Relaxed structures: In0.6875Ga0.3125As/In0.4375Al0.1875Ga0.375As0.375P0.625 on InP(001)

Each layer is strained to the substrate's lattice, and an alloy is one quasirandom cell.

Bulk In0.4375Al0.1875Ga0.375As0.375P0.625, strained in its (001) plane (3 Al, 6 As, 6 Ga, 7 In and 10 P atoms), relaxed in r2SCAN+rVV10:
32
Lattice="8.3226 0 0 0 8.3226 0 0 0 11.0596" pbc="T T T"
In 4.223 8.307 0.644
In 8.27 0.038 0.67
Ga 0.001 4.137 0.715
In 4.167 4.18 0.692
P 1.973 4.24 2.05
As 6.353 4.144 2.186
As 2.086 8.233 2.156
As 6.242 0.014 2.308
In 2.049 2.154 3.535
Ga 1.991 6.153 3.487
Al 6.273 2.117 3.606
Ga 6.32 6.202 3.552
As 4.154 6.121 4.782
P 4.254 2.202 4.854
P 8.32 6.223 4.892
P 8.232 2.088 4.963
In 4.175 0.029 6.199
Ga 4.204 4.127 6.223
Ga 8.284 4.165 6.216
Ga 8.322 8.31 6.192
P 2.083 4.147 7.389
P 1.975 0.017 7.494
P 6.241 4.16 7.577
As 6.356 0.005 7.698
In 2.039 2.122 8.923
In 2.083 6.208 8.872
Al 6.227 6.157 8.918
Al 6.273 2.175 8.976
P 4.255 6.226 10.227
P 4.248 2.099 10.256
As 8.224 6.124 10.339
P 8.232 2.215 10.365

A superlattice of the two layers (4 Al, 34 As, 15 Ga, 29 In and 14 P atoms), relaxed in r2SCAN:
96
Lattice="8.3226 0 0 0 8.3226 0 0 0 34.6602" pbc="T T T"
Ga 4.162 0.013 0.702
In 4.169 4.132 0.749
In 8.316 4.175 0.709
In 0.005 8.301 0.751
As 2.204 0.007 2.198
As 6.123 8.316 2.189
As 2.07 4.15 2.263
As 6.254 4.159 2.271
In 2.115 2.072 3.814
In 6.207 2.066 3.802
In 2.13 6.246 3.79
In 6.199 6.251 3.778
As 8.319 2.066 5.329
As 8.313 6.256 5.278
As 4.165 2.183 5.436
As 4.18 6.142 5.405
Ga 4.178 4.181 6.876
In 8.299 4.185 6.865
In 4.181 8.308 6.856
In 8.296 8.3 6.867
As 2.186 4.259 8.306
As 6.131 4.163 8.389
As 2.083 8.226 8.365
As 6.233 0.001 8.45
In 2.119 2.087 9.773
Ga 6.194 2.081 9.777
Ga 2.126 6.243 9.767
Ga 6.204 6.243 9.773
As 8.22 2.102 11.134
As 0.004 6.221 11.054
As 4.167 6.336 11.196
As 4.256 1.985 11.279
In 8.304 8.303 12.639
In 4.18 4.182 12.691
In 8.305 4.183 12.675
Ga 4.192 8.304 12.708
As 2.158 0.002 14.114
As 2.077 4.162 14.205
As 6.248 4.169 14.243
As 6.176 8.312 14.173
In 2.09 2.064 15.737
In 2.079 6.262 15.734
In 6.245 2.075 15.773
In 6.255 6.248 15.769
As 4.152 2.079 17.323
As 0.022 2.166 17.342
As 0.01 6.175 17.332
As 4.162 6.247 17.283
In 8.316 0.003 18.813
Ga 0.04 4.18 18.773
In 4.138 4.187 18.859
In 4.18 8.302 18.853
P 1.952 4.255 20.197
As 6.381 4.153 20.257
As 6.264 0.011 20.418
As 2.07 8.227 20.364
Ga 1.98 6.146 21.649
Al 6.289 2.125 21.694
In 2.031 2.169 21.674
Ga 6.331 6.197 21.655
P 4.266 2.208 22.941
As 4.167 6.115 22.891
P 8.307 6.221 23.02
P 8.217 2.092 23.081
In 4.183 0.034 24.289
Ga 4.213 4.123 24.318
Ga 8.274 4.164 24.32
Ga 8.313 8.313 24.301
P 2.083 4.145 25.464
P 1.976 0.019 25.582
P 6.24 4.157 25.665
As 6.356 0.007 25.801
In 2.074 6.201 26.946
In 2.033 2.129 26.998
Al 6.227 6.147 26.995
Al 6.274 2.184 27.054
P 4.246 2.108 28.305
P 4.252 6.215 28.276
P 8.227 2.237 28.439
As 8.218 6.101 28.416
In 8.259 0.041 29.746
In 4.231 8.307 29.715
In 4.164 4.179 29.8
Ga 8.314 4.135 29.889
P 2.003 4.234 31.19
As 2.087 8.234 31.182
As 6.303 4.137 31.344
As 6.239 0.016 31.367
In 2.091 2.099 32.614
Ga 2.026 6.203 32.551
Ga 6.289 6.242 32.648
Al 6.233 2.068 32.72
P 0.021 6.245 33.887
As 4.137 6.304 33.925
P 4.238 1.992 34.023
P 8.244 2.068 33.967
